Relaxed structures: Zn3Ti on amorphous Al2O3

The learned potential PET-MAD made the oxide and the electrode by melting and quenching. DFT then relaxed the atoms toward forces of 0.1 eV/Å.

A periodic stack of oxide and electrode (Al58O87Ti19Zn58), relaxed in r2SCAN:
222
Lattice="10.5 0 0 0 10.5 0 0 0 26.8016" pbc="T T T"
O 7.369 8.509 0.031
Al 9.748 3.437 0.413
O 1.723 6.086 0.529
O 6.743 5.794 0.631
Al 0.072 6.477 0.686
O 1.053 3.316 1.07
O 4.135 1.788 1.2
O 8.927 1.997 1.225
O 3.937 4.701 1.152
O 6.368 3.307 1.338
O 9.692 5.045 1.338
O 6.523 0.286 1.421
O 2.273 9.643 1.383
Al 4.735 10.486 1.509
Al 9.77 0.431 1.575
Al 7.238 1.839 1.74
Al 7.109 9.078 1.741
Al 2.645 5.649 1.918
Al 4.703 3.283 1.952
O 0.081 7.769 1.952
O 5.327 8.724 1.988
O 0.685 1.114 2.298
Al 6.785 5.976 2.397
O 8.78 9.689 2.411
Al 1.631 8.421 2.464
O 7.635 7.521 2.63
O 2.911 7.259 2.717
Al 1.177 2.953 2.793
Al 2.219 0.425 2.919
Al 9.387 4.81 3.068
O 3.995 0.13 3.192
O 7.666 4.675 3.239
Al 4.555 7.747 3.247
Al 9.25 7.97 3.213
O 1.952 4.744 3.307
O 5.303 6.147 3.341
O 7.223 1.899 3.473
O 10.165 3.354 3.674
O 5.106 3.516 3.654
O 2.338 2.039 3.754
O 1.381 9.559 3.845
O 9.743 6.267 3.865
Al 6.895 3.494 4.355
Al 4.685 4.869 4.767
O 4.596 8.639 4.781
O 9.473 0.644 4.93
Al 7.694 1.028 4.943
Al 4.624 10.42 4.864
O 9.67 8.377 4.956
Al 2.162 5.255 5.086
Al 9.854 2.405 5.164
Al 0.157 9.804 5.195
O 3.632 6.258 5.313
O 6.21 0.345 5.454
Al 2.548 2.257 5.5
O 8.151 2.726 5.53
O 3.219 3.879 5.554
O 6.21 4.628 5.611
Al 9.855 6.658 5.592
O 3.333 0.677 5.91
O 0.851 2.477 6.03
O 0.922 5.98 6.04
Al 4.359 7.62 6.227
O 8.611 5.986 6.553
O 0.92 9.926 6.741
Al 6.932 5.644 6.907
O 5.883 7.089 6.888
O 3.439 8.635 7.315
Al 2.584 10.2 7.351
Zn 6.355 0.825 7.961
Zn 0.31 2.803 7.968
Zn 1.329 5.474 8.117
Zn 5.724 3.407 8.454
Zn 10.337 10.324 8.482
Zn 8.237 2.856 8.643
Zn 3.077 3.694 8.624
Zn 9.378 5.329 8.674
Zn 6.276 7.959 8.708
Zn 1.859 1.401 9.34
Zn 4.635 5.54 9.33
Zn 3.627 7.986 9.302
Zn 7.974 9.922 9.277
Zn 4.306 1.478 9.358
Zn 7.064 5.36 9.566
Zn 8.408 7.462 9.813
Zn 0.456 7.181 9.897
Ti 0.723 3.91 10.152
Zn 5.383 9.802 10.191
Zn 1.593 9.557 10.311
Zn 6.863 1.512 10.425
Ti 9.666 1.304 10.605
Zn 2.62 6.02 10.681
Zn 8.584 3.791 10.96
Zn 9.782 9.141 11.109
Zn 3.441 3.234 11.166
Zn 5.882 3.774 11.159
Ti 5.746 7.213 11.287
Zn 3.461 8.718 11.616
Zn 1.452 1.913 11.823
Zn 10.262 5.689 11.97
Ti 7.434 9.933 12.146
Ti 4.769 1.148 12.361
Zn 8.382 7.29 12.38
Zn 1.932 4.533 12.582
Zn 7.4 4.904 12.824
Zn 2.171 10.35 12.818
Ti 7.431 2.126 13.03
Ti 10.014 3.268 13.09
Zn 3.604 6.74 13.155
Ti 0.873 7.804 13.228
Ti 9.718 0.466 13.404
Zn 5.147 9.018 13.386
Ti 4.652 4.276 13.523
Ti 6.393 6.804 14.209
Ti 2.337 2.453 14.322
Ti 9.326 5.839 14.543
Zn 8.73 8.526 14.494
Zn 3.861 0.031 14.894
Zn 5.261 2.111 14.883
Ti 1.95 5.498 14.94
Ti 6.93 10.473 14.873
Zn 1.242 10.048 15.004
Zn 2.92 8.029 15.335
Zn 8.766 2.111 15.373
Ti 6.896 4.283 15.423
Zn 0.161 3.796 15.681
Zn 0.314 7.761 15.863
Zn 3.881 3.858 16.027
Zn 5.374 8.486 16.19
Zn 4.877 6.059 16.329
Zn 9.359 10.163 16.351
Zn 0.479 1.601 16.551
Ti 7.775 6.868 16.653
Zn 2.852 1.181 17.003
Zn 7.001 1.901 17.064
Zn 5.169 0.217 17.207
Zn 8.787 4.062 17.345
Zn 10.458 5.814 17.297
Zn 2.51 6.438 17.395
Zn 1.101 9.792 17.524
Zn 7.325 9.438 17.57
Ti 1.92 3.895 17.73
Zn 4.726 2.569 17.927
Zn 3.369 8.939 17.922
Zn 6.374 4.571 18.032
Ti 9.565 8.23 18.346
O 2.157 3.846 19.635
Al 2.475 5.666 19.797
O 6.801 4.999 19.996
O 3.473 8.619 19.96
Al 8.526 4.35 20.1
O 9.266 8.19 20.307
O 6.512 10.123 20.313
O 7.973 2.57 20.468
Al 7.526 8.593 20.503
O 5.965 7.661 20.602
Al 4.976 9.211 20.596
O 10.194 3.606 20.676
O 1.39 6.885 20.707
O 3.862 5.597 20.946
Al 5.609 5.93 20.866
Al 6.921 1.243 21.003
O 0.486 1.312 20.969
Al 1.423 2.986 20.989
Al 10.228 7.103 21.339
Al 9.427 2.024 21.401
O 9.222 5.655 21.42
Al 2.597 8.115 21.407
O 5.585 1.752 21.907
O 8.404 0.605 21.95
O 2.579 1.893 22.005
O 1.494 9.293 22.124
O 4.307 9.726 22.109
Al 1.425 0.557 22.219
O 1.558 4.455 22.247
Al 10.257 4.498 22.396
O 7.563 8.518 22.397
Al 4.145 2.151 22.724
O 6.054 5.873 22.652
Al 3.066 5.293 22.799
O 3.08 7.169 22.83
O 9.802 2.853 22.945
O 4.299 3.888 23.048
O 10.404 7.427 23.148
Al 6.486 7.454 23.318
Al 8.173 9.97 23.261
Al 5.888 4.388 23.646
Al 4.992 10.063 23.654
O 0.638 0.289 23.817
O 7.237 3.265 23.764
Al 0.756 8.945 23.764
O 6.669 0.041 24.015
O 9.643 5.026 24.053
O 5.146 8.318 24.141
O 4.212 1.099 24.218
Al 9.29 6.681 24.415
O 9.269 9.196 24.434
Al 9.037 3.334 24.486
Al 7.016 1.677 24.591
O 3.026 5.636 24.629
Al 3.527 7.404 24.619
O 7.474 6.922 24.716
O 8.727 1.426 24.84
O 2.157 8.704 25.061
Al 10.395 0.938 25.319
O 5.594 4.73 25.371
O 0.104 2.812 25.653
O 6.063 2.187 25.937
O 3.31 3.189 25.877
Al 4.371 1.66 26.033
O 1.654 0.917 26.13
O 8.386 3.868 26.131
Al 3.905 5.046 26.054
O 9.807 7.238 26.079
Al 8.964 8.846 26.135
O 4.53 6.924 26.151
Al 6.336 7.068 26.237
Al 1.745 2.661 26.393
Al 2.504 9.895 26.417
O 4.211 10.349 26.523
Al 6.711 4.068 26.582
O 9.884 10.246 26.725

A periodic stack of oxide and electrode (Al58O87Ti19Zn58), relaxed in r2SCAN:
222
Lattice="10.5 0 0 0 10.5 0 0 0 27.7878" pbc="T T T"
O 2.582 4.026 0.17
Al 2.828 5.848 0.232
O 6.185 3.615 0.271
O 9.038 4.643 0.345
O 6.482 6.093 0.449
Al 0.357 0.466 0.48
Al 5.785 1.901 0.554
O 4.008 1.468 0.708
O 1.778 9.843 0.933
Al 3.589 10.2 0.905
Al 2.638 2.548 1.057
O 1.093 6.081 1.086
Al 7.437 4.776 1.205
Al 5.662 7.593 1.226
Al 1.169 7.932 1.169
O 9.818 8.268 1.316
Al 10.164 5.263 1.569
O 4.052 6.554 1.567
O 4.956 9.404 1.715
O 10.186 1.095 1.988
O 6.234 1.426 2.178
O 8.797 6.112 2.369
O 8.076 9.709 2.55
O 0.218 4.087 2.736
O 6.627 7.582 2.679
O 2.269 2.33 2.765
O 7.368 4.087 2.806
O 1.943 7.822 2.813
Al 8.479 7.936 2.783
Al 6.337 10.193 2.756
Al 0.48 2.365 2.971
Al 3.28 6.565 3.219
Al 9.225 0.363 3.441
Al 6.629 2.659 3.617
O 2.676 4.963 3.732
Al 8.074 5.444 3.948
O 7.817 1.344 4.067
O 4.872 2.891 4.168
Al 3.044 3.124 4.279
Al 1.089 8.348 4.258
O 10.184 9.433 4.261
O 5.943 9.53 4.324
O 10.325 1.564 4.353
Al 0.851 4.941 4.36
O 8.348 7.341 4.494
Al 6.102 7.617 4.47
O 4.221 7.349 4.557
O 6.409 5.801 4.694
O 9.541 4.891 4.846
O 0.976 6.69 4.988
O 1.403 3.419 5.191
O 2.168 9.227 5.313
O 7.169 3.329 5.362
O 3.313 1.712 5.681
Al 7.921 1.698 5.884
Al 0.376 2.127 5.922
Al 4.958 2.402 5.986
Al 3.428 8.134 5.983
Al 6.394 4.756 6.126
Al 10.072 9.818 6.134
Al 5.984 9.867 6.074
O 8.553 0.084 6.285
O 6.172 1.129 6.315
Al 8.232 7.379 6.302
O 6.64 8.174 6.282
Al 2.714 0.188 6.433
O 4.271 9.592 6.543
O 0.878 0.54 6.554
O 9.366 2.749 6.636
Al 9.297 4.533 6.578
O 9.898 8.081 6.716
O 5.055 3.929 6.824
O 7.883 5.626 6.837
Al 0.813 6.844 6.846
O 2.469 7.32 7.195
O 0.144 5.314 7.384
Zn 4.727 1.911 9.206
Zn 2.785 0.353 9.315
Zn 2.544 8.1 9.27
Zn 0.314 4.562 9.418
Zn 6.681 0.407 9.941
Zn 0.564 9.859 9.933
Zn 2.661 3.534 10.013
Zn 0.232 7.406 9.952
Zn 4.723 9.114 10.06
Zn 0.697 1.81 10.157
Zn 8.496 8.475 10.246
Zn 8.96 2.813 10.33
Zn 4.535 5.292 10.343
Zn 8.658 5.991 10.284
Zn 6.322 7.076 10.285
Zn 6.81 4.298 10.519
Zn 2.171 6.048 10.774
Zn 8.993 0.316 11.018
Zn 4.727 3.038 11.384
Zn 4.697 0.506 11.679
Zn 2.51 9.526 11.715
Zn 0.878 3.923 11.8
Zn 4.23 7.294 11.828
Zn 2.437 1.782 12.022
Ti 6.724 9.302 12.033
Ti 7.094 1.962 12.162
Zn 0.02 6.279 12.156
Zn 10.472 8.97 12.318
Ti 8.687 4.268 12.446
Zn 7.252 6.679 12.581
Ti 10.123 2.028 13.036
Zn 6.05 4.377 13.066
Ti 3.239 4.741 13.052
Ti 2.13 7.279 13.696
Zn 4.345 9.234 13.752
Zn 8.746 10.434 13.77
Ti 4.511 1.933 13.918
Zn 9.444 7.288 14.161
Zn 2.175 0.138 14.268
Zn 6.396 0.315 14.405
Ti 0.065 4.571 14.387
Ti 4.878 6.68 14.497
Zn 2.014 2.712 14.643
Zn 7.115 8.347 14.568
Ti 7.942 2.702 14.671
Zn 7.678 5.393 14.815
Zn 0.227 9.375 15.216
Zn 4.997 4.136 15.251
Ti 2.75 5.337 15.65
Ti 10.21 1.668 15.879
Zn 4.348 0.017 16.012
Ti 2.8 8.241 16.032
Zn 0.442 6.702 16.081
Zn 8.252 10.027 16.262
Zn 5.668 2.092 16.486
Zn 9.288 4.377 16.772
Ti 8.26 7.004 16.811
Zn 5.816 8.498 16.795
Ti 1.985 0.653 16.97
Zn 1.274 3.558 17.044
Zn 7.987 1.992 17.321
Ti 6.549 4.612 17.298
Zn 4.536 6.432 17.384
Zn 3.914 3.767 17.768
Zn 0.742 8.652 17.759
Zn 2.035 6.344 18.127
Zn 10.108 0.274 18.161
Zn 4.133 1.302 18.442
Ti 3.615 9.157 18.413
Zn 6.186 10.393 18.523
Zn 8.428 8.898 18.635
Zn 10.113 6.572 18.826
Zn 6.683 6.879 18.91
Ti 9.979 2.773 18.98
Zn 8.289 4.893 19.151
Ti 6.353 2.738 19.367
Zn 8.201 0.801 19.592
O 3.316 8.482 20.212
O 0.606 2.523 20.487
O 6.39 7.458 20.882
Al 10.37 0.994 21.145
Al 4.648 7.613 21.134
O 5.905 3.099 21.219
O 1.75 4.978 21.228
O 0.742 9.898 21.332
Al 0.524 6.293 21.411
O 4.402 5.827 21.458
O 9.521 7.393 21.699
Al 2.348 9.131 21.686
Al 5.822 4.797 21.765
O 8.957 0.177 21.916
Al 0.73 3.52 22
Al 7.726 7.182 22.009
Al 3.158 4.744 22.279
O 1.7 7.531 22.287
Al 9.704 9.112 22.26
O 4.248 8.756 22.42
O 6.715 0.767 22.705
O 10.124 2.156 22.725
O 2.346 3.145 22.735
O 7.129 5.612 22.73
O 10.472 5.004 22.833
Al 5.762 2.249 22.882
Al 8.442 1.529 23.115
O 7.867 8.54 23.106
O 4.834 3.982 23.212
O 2.426 10.258 23.272
O 7.371 2.964 23.596
O 4.423 1.242 23.702
Al 4.145 9.812 23.81
Al 7.09 9.928 23.768
O 3.078 5.638 23.887
Al 2.302 7.182 23.901
O 10.373 9.381 23.898
Al 2.969 2.171 24.027
Al 7.378 4.605 24.209
Al 1.126 0.03 24.429
Al -0.001 5.3 24.533
O 8.247 0.452 24.708
O 0.763 6.882 24.81
O 3.272 8.346 24.805
Al 4.242 4.742 24.914
O 5.706 9.595 24.856
O 1.586 1.609 25.036
O 8.824 5.045 25.128
Al 10.394 8.349 25.333
O 3.34 3.284 25.404
O 6.042 4.822 25.378
O 0.562 4.205 25.884
O 1.163 9.529 25.967
Al 1.817 3.001 26.343
Al 8.229 0.965 26.389
O 9.137 7.911 26.35
Al 2.698 8.753 26.388
O 8.8 2.511 26.516
Al 9.38 4.055 26.518
O 4.063 5.628 26.635
Al 5.795 9.723 26.632
O 4.055 9.68 27.037
O 6.51 0.826 27.067
Al 5.655 5.053 27.089
O 9.305 10.443 27.433
O 2.291 7.548 27.531
O 1.345 1.878 27.744
O 6.789 8.674 27.711
Al 8.668 8.764 27.75

A periodic stack of oxide and electrode (Al58O87Ti19Zn58), relaxed in r2SCAN:
222
Lattice="10.5 0 0 0 10.5 0 0 0 27.4966" pbc="T T T"
O 4.791 2.39 0.043
O 4.144 5.337 0.006
O 10.345 7.351 0.044
O 6.033 10.303 0.217
O 6.96 4.111 0.255
Al 5.953 8.584 0.334
O 0.556 1.638 0.546
Al 5.277 4.082 0.534
Al 0.837 3.394 0.613
O 7.645 8.083 0.764
Al 2.575 5.366 0.851
Al 5.882 1.273 1.037
O 0.582 9.574 1.105
O 4.538 8.195 1.256
Al 8.112 3.515 1.367
O 2.397 3.669 1.522
O 9.876 3.964 1.461
O 7.592 1.778 1.599
Al 0.431 7.857 1.793
O 1.711 6.519 1.867
Al 0.958 0.581 1.961
O 5.026 4.056 2.339
O 9.406 6.943 2.426
O 4.906 1.437 2.523
Al 3.524 2.796 2.632
Al 7.805 7.72 2.59
O 2.488 1.011 2.659
O 6.267 6.762 2.735
Al 8.303 0.684 2.821
O 7.952 4.548 2.828
Al 9.647 5.213 2.822
Al 4.7 7.658 2.883
O 10.084 0.775 3.036
O 7.724 9.503 3.058
Al 6.269 5.034 3.238
Al 3.93 0.26 3.407
O 3.705 6.403 3.622
O 0.994 8.186 3.597
Al 1.871 6.549 3.698
O 4.507 9.161 3.874
O 0.493 5.307 3.968
O 2.928 3.249 4.27
O 8.094 1.312 4.432
O 7.811 7.529 4.67
Al 10.044 0.877 4.858
Al 7.78 9.256 4.883
O 3.953 0.894 5.035
O 6.441 5.003 4.961
Al 0.371 8.793 5.214
O 0.026 2.499 5.307
O 9.375 9.783 5.29
O 1.183 10.426 5.434
Al 1.6 3.247 5.529
Al 3.865 6.173 5.497
O 2.123 6.37 5.492
Al 4.06 2.696 5.625
Al 7.681 6.099 5.68
O 9.131 5.089 5.801
Al 0.366 5.886 5.827
Al 4.877 9.171 5.763
O 6.497 10.109 5.795
Al 7.094 1.425 5.875
O 4.947 7.454 5.889
O 5.778 2.578 5.99
Al 2.655 0.462 6.242
O 4.183 4.537 6.162
O 10.407 7.493 6.212
O 2.595 2.213 6.606
Al 9.585 3.527 6.562
Al 5.894 4.333 6.668
O 0.848 4.357 6.716
O 8.33 2.293 6.813
O 3.639 9.697 6.94
O 6.894 5.783 7.225
Zn 8.412 2.28 8.846
Zn 1.553 4.255 8.799
Zn 3.458 9.328 8.915
Zn 5.902 3.059 9.107
Ti 6.862 5.639 9.088
Zn 9.537 4.576 9.489
Zn 9.145 7.076 9.532
Zn 3.585 2.02 9.622
Zn 4.164 4.793 9.624
Zn 2.318 6.75 9.746
Zn 1.67 0.402 9.876
Zn 9.275 0.094 9.976
Zn 6.924 0.703 10.014
Zn 4.775 7.307 10.039
Zn 0.13 2.368 10.13
Zn 7.014 8.399 10.054
Zn 0.472 8.6 10.297
Zn 7.637 3.667 10.9
Zn 5.089 9.997 10.972
Ti 2.2 3.72 11.247
Zn 0.472 6.008 11.254
Ti 2.742 8.919 11.46
Ti 5.412 2.266 11.628
Zn 8.148 6.008 11.575
Zn 5.685 5.177 11.72
Zn 8.864 8.642 11.741
Zn 3.362 6.112 12.013
Zn 2.926 1.202 12.058
Ti 0.33 0.278 12.171
Zn 8.223 1.684 12.222
Zn 10.021 3.647 12.443
Zn 5.241 7.921 12.563
Zn 0.677 7.949 13.031
Ti 6.996 10.023 13.332
Ti 4.048 3.708 13.419
Zn 7.448 7.262 13.624
Zn 1.564 2.564 13.666
Ti 7.296 4.062 13.692
Zn 9.512 5.8 13.722
Ti 4.352 10.284 13.672
Zn 3.029 7.898 13.836
Ti 1.628 5.463 13.855
Zn 9.528 9.463 14.071
Zn 5.997 1.86 14.154
Zn 9.737 1.585 14.267
Ti 4.798 5.848 14.52
Ti 1.595 10.164 14.661
Ti 5.435 8.135 15.322
Zn 3.609 1.617 15.405
Zn 2.729 3.993 15.744
Ti 10.412 7.385 15.661
Zn 7.775 5.962 15.775
Zn 7.98 8.741 15.801
Zn 7.932 2.119 15.862
Ti 10.051 4.334 16.032
Ti 5.933 0.097 16.077
Zn 1.013 2.016 16.065
Ti 5.623 3.763 16.087
Zn 2.847 7.184 16.062
Zn 3.53 9.712 16.589
Ti 9.99 10.396 16.566
Zn 1.337 5.886 17.353
Zn 7.816 4.161 17.55
Zn 5.99 6.073 17.514
Zn 1.374 8.739 17.451
Zn 3.764 5.111 17.683
Zn 3.833 2.392 17.832
Zn 6.614 8.452 17.834
Zn 6.367 2.125 17.949
Zn 1.834 0.707 18.005
Zn 9.564 2.252 18.029
Zn 1.477 3.495 18.043
Zn 7.916 0.145 18.069
Zn 9.31 8.378 18.179
Zn 9.467 5.914 18.268
Ti 4.09 7.689 18.336
Zn 5.096 0.009 18.556
O 3.669 7.636 20.246
O 9.024 2.853 20.485
O 1.984 4.868 20.521
O 5.258 10.214 20.54
Al 2.342 6.519 20.746
Al 8.987 6.697 20.933
O 0.87 7.493 20.934
O 6.105 2.653 21.119
Al 7.656 3.649 21.051
O 7.586 5.461 21.062
O 1.013 2.128 21.195
Al 4.14 9.065 21.211
O 2.599 9.997 21.219
O 10.264 10.37 21.34
Al 6.259 0.847 21.407
Al 1.023 9.171 21.373
Al 9.783 1.659 21.496
O 3.385 2.555 21.636
Al 1.862 3.605 21.617
O 8.319 8.168 21.584
O 7.957 0.692 21.721
Al 2.334 1.123 21.814
Al 4.819 3.416 22.073
Al 8.781 9.697 22.124
O 4.946 5.192 22.151
Al 6.679 5.471 22.569
O 2.587 6.54 22.573
O 9.777 6.219 22.712
O 4.56 8.454 22.826
O 7.415 3.864 22.942
O 5.495 0.573 23.006
Al 0.911 7.003 23.044
O 0.954 8.763 23.118
O 9.891 2.344 23.236
Al 4.264 6.623 23.223
O 1.752 0.825 23.469
O 1.849 3.733 23.452
O 6.216 6.622 23.769
O 9.243 9.982 23.842
O 4.792 3.183 23.894
Al 8.521 3.054 24.099
Al 4.965 9.673 24.226
Al 0.537 10.107 24.228
Al 5.717 1.731 24.326
Al 1.006 2.271 24.275
Al 9.453 5.941 24.477
Al 3.27 3.971 24.56
O 7.467 1.68 24.8
O 3.83 5.688 24.794
O 0.626 6.464 24.798
O 6.716 9.34 24.788
O 9.114 4.362 25.046
Al 6.839 7.586 25.062
Al 8.13 10.471 25.116
O 4.672 0.718 25.287
O 3.956 8.592 25.306
O 0.203 1.155 25.415
O 8.508 7.218 25.463
O 2.611 2.734 25.652
O 1.001 9.284 25.753
Al 4.152 6.737 26.252
Al 2.634 9.053 26.365
Al 3.602 1.476 26.465
Al 0.971 6.523 26.492
O 5.824 7.337 26.479
O 9.03 9.919 26.584
Al 0.377 0.127 26.892
O 2.533 7.281 26.868
Al 8.904 8.171 27.006
O 2.654 0.156 27.09
O 1.274 4.894 27.161

A periodic stack of oxide and electrode (Al58O87Ti19Zn58), relaxed in r2SCAN:
222
Lattice="10.5 0 0 0 10.5 0 0 0 28.2285" pbc="T T T"
O 7.896 9.532 0.016
Al 3.627 1.153 0.241
O 4.536 2.683 0.213
O 5.589 7.412 0.426
Al 9.195 5.216 0.455
Al 1.976 5.39 0.497
O 4.99 10.338 0.533
O 8.603 3.512 0.734
Al 4.341 8.7 0.665
Al 9.722 9.517 0.746
Al 6.17 3.081 0.777
O 9.759 0.743 1.032
O 7.075 1.597 0.999
O 0.319 4.982 1.018
O 8.069 6.342 0.962
O 1.093 9.465 0.999
Al 6.699 10.399 0.977
O 2.208 7.016 1.171
Al 1.126 0.75 1.536
O 5.708 4.666 1.626
Al 6.506 6.32 1.594
Al 8.823 2.033 1.827
O 2.952 1.187 2.039
O 2.471 4.439 2.054
O 9.365 8.627 2.205
O 3.895 8.8 2.374
O 0.243 2.407 2.516
Al 0.755 4.122 2.588
Al 4.142 4.618 2.582
O 6.697 9.584 2.603
Al 2.833 7.427 2.777
O 4.16 6.267 3.21
O 6.821 6.997 3.226
O 0.734 0.024 3.331
Al 7.944 8.427 3.26
O 8.01 1.98 3.352
Al 0.128 8.876 3.478
Al 5.096 9.552 3.539
Al 3.589 1.827 3.562
O 4.504 3.38 3.755
O 1.43 7.688 3.793
O 5.04 0.793 3.908
O 10.421 4.623 3.98
Al 0.562 1.568 4.144
Al 6.808 1.341 4.426
Al 5.452 6.812 4.408
O 2.129 2.374 4.493
O 9.2 8.475 4.552
O 5.03 8.406 4.792
O 7.487 0.028 5.313
O 5.775 5.401 5.411
O 2.284 5.502 5.382
Al 5.094 3.732 5.501
Al 1.483 7.023 5.55
O 10.219 1.257 5.613
O 6.448 2.596 5.654
Al 10.064 4.814 5.66
Al 2.26 3.807 5.798
O 10.326 6.525 6.088
Al 9.129 7.85 6.224
Al 8.858 0.301 6.28
O 8.443 4.449 6.282
O 1.658 8.538 6.328
O 3.759 3.368 6.466
O 0.624 3.611 6.534
O 7.595 7.187 6.548
Al 7.072 5.593 6.683
Al 7.552 3.05 6.976
O 9.613 9.367 7.061
Al 0.045 2.104 7.326
O 8.68 1.771 7.414
Al 0.913 9.446 7.571
O 6.419 4.251 7.726
O 1.096 0.73 7.779
Zn 3.52 6.3 9.29
Ti 5.68 4.615 9.505
Zn 3.803 9.553 9.535
Ti 1.424 0.821 9.715
Zn 1.168 5.771 9.668
Zn 1.679 8.368 9.746
Zn 5.511 7.477 9.914
Zn 0.396 3.339 10.018
Zn 9.201 1.389 10.074
Zn 3.028 3.757 10.096
Zn 7.631 6.239 10.273
Zn 4.05 1.41 10.404
Zn 7.55 8.883 10.398
Zn 7.966 3.655 10.639
Zn 6.558 1.598 10.651
Zn 10.09 9.442 10.717
Zn 9.839 5.323 11.257
Zn 5.496 9.802 11.45
Zn 3.486 7.834 11.616
Zn 5.108 3.222 11.916
Zn 4.066 5.386 11.859
Zn 0.999 7.416 11.903
Zn 2.1 2.228 12.007
Zn 2.698 10.223 11.966
Zn 8.809 7.582 12.091
Ti 8.147 0.189 12.209
Zn 9.797 2.681 12.276
Zn 1.458 4.646 12.553
Zn 7.66 5.278 12.634
Ti 5.865 7.234 12.811
Zn 0.373 0.351 12.882
Zn 7.352 2.833 13.133
Ti 5.454 1.159 13.616
Zn -0.001 6.348 13.858
Zn 4.159 9.117 13.873
Zn 9.627 8.99 14.001
Zn 6.878 9.296 13.988
Ti 3.339 3.559 14.136
Ti 3.169 6.361 14.137
Zn 1.635 8.831 14.225
Zn 0.763 2.409 14.302
Ti 5.647 5.053 14.421
Zn 2.805 0.822 14.468
Zn 9.177 4.184 14.542
Ti 8.685 1.134 14.601
Ti 7.989 6.695 14.944
Zn 1.24 4.896 15.574
Ti 5.482 7.592 15.667
Ti 7.103 3.111 15.907
Zn 6.341 0.366 15.998
Zn 4.59 2.232 16.009
Zn 8.309 9.237 16.037
Ti 0.477 0.082 16.183
Ti 0.08 7.57 16.251
Zn 2.81 7.878 16.276
Zn 2.094 2.455 16.461
Zn 9.977 2.743 16.472
Zn 4.107 9.999 16.479
Ti 3.778 5.012 16.619
Zn 6.533 5.61 17.073
Ti 8.381 0.977 17.427
Zn 8.215 7.309 17.508
Ti 9.498 5.096 17.772
Zn 1.762 6.398 17.991
Zn 5.625 3.567 18.06
Ti 6.45 9.088 18.119
Zn 2.514 0.727 18.235
Zn 4.434 7.131 18.208
Zn 1.519 8.966 18.211
Zn 1.37 4.031 18.257
Zn 9.514 9.308 18.325
Zn 5.468 1.051 18.474
Zn 7.989 3.072 18.677
Zn 3.474 2.955 18.875
Ti 0.09 1.828 18.969
Zn 4.004 9.445 19.145
O 9.096 5.49 19.687
Zn 7.911 0.331 19.778
Al 9.854 3.998 20.481
Al 9.784 6.703 20.747
O 0.458 7.961 20.83
O 0.037 2.308 20.924
O 3.844 3.434 21.104
O 0.296 5.245 21.441
O 8.45 7.497 21.719
O 8.516 0.27 21.766
O 2.301 0.732 21.814
O 6.339 5.578 21.755
O 8.521 3.484 21.873
Al 4.805 4.642 21.917
Al 2.79 2.371 21.99
Al 9.275 1.835 22.057
Al 1.735 5.233 22.439
O 3.492 5.764 22.421
Al 1.119 8.28 22.358
Al 8.729 9.152 22.41
Al 7.319 4.419 22.721
Al 6.973 7.019 22.742
O 2.785 8.749 22.653
O 1.902 3.56 23.042
Al 3.264 10.461 23.003
O 5.804 3.591 23.16
O 10.346 9.181 23.237
O 1.388 6.744 23.384
Al 3.546 7.288 23.426
O 5.333 7.497 23.401
O 3.732 1.822 23.54
O 7.39 8.792 23.535
O 9.546 1.811 23.829
O 7.771 5.729 23.894
Al 5.306 2.299 24.3
Al 5.837 8.944 24.335
O 4.378 9.933 24.263
O 6.691 1.322 24.707
Al 2.729 3.335 24.673
O 10.235 4.766 24.814
Al 8.361 1.079 25.03
Al 10.304 3.004 24.964
Al 10.438 9.104 25.007
O 2.438 5.065 25.098
Al 0.937 6.12 25.117
O 10.061 7.331 25.202
O 3.254 7.603 25.182
Al 8.784 6.022 25.375
O 1.407 2.376 25.467
O 4.323 3.198 25.523
O 1.366 9.914 25.622
O 8.932 9.951 25.58
Al 3.721 9.296 25.963
O 9.021 2.36 26.136
O 5.527 8.716 26.096
Al 3.24 6.15 26.31
O 7.67 7.247 26.294
Al 1.846 0.916 26.444
O 5.042 5.813 26.394
O 3.557 0.508 26.634
Al 8.517 8.691 26.839
O 8.911 5.029 26.918
Al 5.999 7.184 26.869
Al 4.718 4.017 27.049
O 1.501 6.558 26.962
Al 8.201 3.446 27.203
O 6.493 3.664 27.325
O 10.125 8.457 27.565
O 3.183 8.557 27.577
O 3.244 4.863 27.665
O 1.771 1.359 28.14
Al 1.452 8.121 28.062
